Relaxed structures from a DFT study of these cases:
- perovskite SrTiO3 with 2 Ba for Sr in 8 formula units; one quasi-random cell, stress-free
- perovskite BaTiO3; stress-free

They can include metastable forms, forms that only their symmetry keeps from distorting, and reference structures, such as a clean host or a free molecule. Many lattices were held, and may come from another functional. Learned potentials proposed many of the starting structures, and made any amorphous part.

A crystal, started in the perovskite structure (BaSr3Ti4O12), relaxed in PBEsol with the lattice free:
{"group": "Cm", "cell": {"a": 11.1, "b": 11.082, "c": 3.909, "beta": 90.08}, "sites": [["Ba", "2a", 0.0012, 0, 0.9904], ["O", "2a", 0.2427, 0.5, 0.9966], ["O", "2a", 0.25, 0, 0.9965], ["O", "4b", 0.1196, 0.3768, 0.4972], ["O", "4b", 0.1241, 0.1288, 0.4958], ["O", "4b", 0.3678, 0.3727, 0.4957], ["O", "4b", 0.3721, 0.1242, 0.4972], ["O", "4b", 0.4953, 0.2462, 0.9966], ["Sr", "2a", 0.003, 0.5, 0.9877], ["Sr", "4b", 0.2539, 0.2494, 0.9876], ["Ti", "2a", 0.2525, 0.5, 0.485], ["Ti", "2a", 0.257, 0, 0.4863], ["Ti", "4b", 0.0052, 0.2526, 0.486]]}

A crystal, started in the perovskite structure (BaSr3Ti4O12), relaxed in r2SCAN+rVV10 with the lattice free:
{"group": "Cm", "cell": {"a": 11.117, "b": 11.102, "c": 3.915, "beta": 90.05}, "sites": [["Ba", "2a", 0.0009, 0, 0.9912], ["O", "2a", 0.2427, 0.5, 0.9959], ["O", "2a", 0.2508, 0, 0.9955], ["O", "4b", 0.1198, 0.3766, 0.4958], ["O", "4b", 0.1247, 0.1293, 0.4946], ["O", "4b", 0.3678, 0.3726, 0.4947], ["O", "4b", 0.3725, 0.1239, 0.4956], ["O", "4b", 0.496, 0.2459, 0.9956], ["Sr", "2a", 0.0022, 0.5, 0.9897], ["Sr", "4b", 0.2529, 0.2496, 0.9895], ["Ti", "2a", 0.2519, 0.5, 0.487], ["Ti", "2a", 0.2568, 0, 0.4882], ["Ti", "4b", 0.0048, 0.2528, 0.4878]]}

A crystal, started in the perovskite structure (BaSr3Ti4O12), relaxed in LDA with the lattice free:
{"group": "Cm", "cell": {"a": 10.976, "b": 10.973, "c": 3.876, "beta": 90.02}, "sites": [["Ba", "2a", 0.4997, 0.5, 0.9942], ["O", "2a", 0.2486, 0.5, 0.9905], ["O", "2a", 0.2563, 0, 0.9905], ["O", "4b", 0.0031, 0.2539, 0.9905], ["O", "4b", 0.1264, 0.3758, 0.4897], ["O", "4b", 0.1308, 0.128, 0.4907], ["O", "4b", 0.3743, 0.3716, 0.4906], ["O", "4b", 0.3789, 0.1233, 0.4896], ["Sr", "2a", 0.4988, 0, 0.9961], ["Sr", "4b", 0.2482, 0.2503, 0.9962], ["Ti", "2a", 0.2455, 0.5, 0.497], ["Ti", "2a", 0.2501, 0, 0.4974], ["Ti", "4b", 0.4976, 0.2476, 0.4971]]}
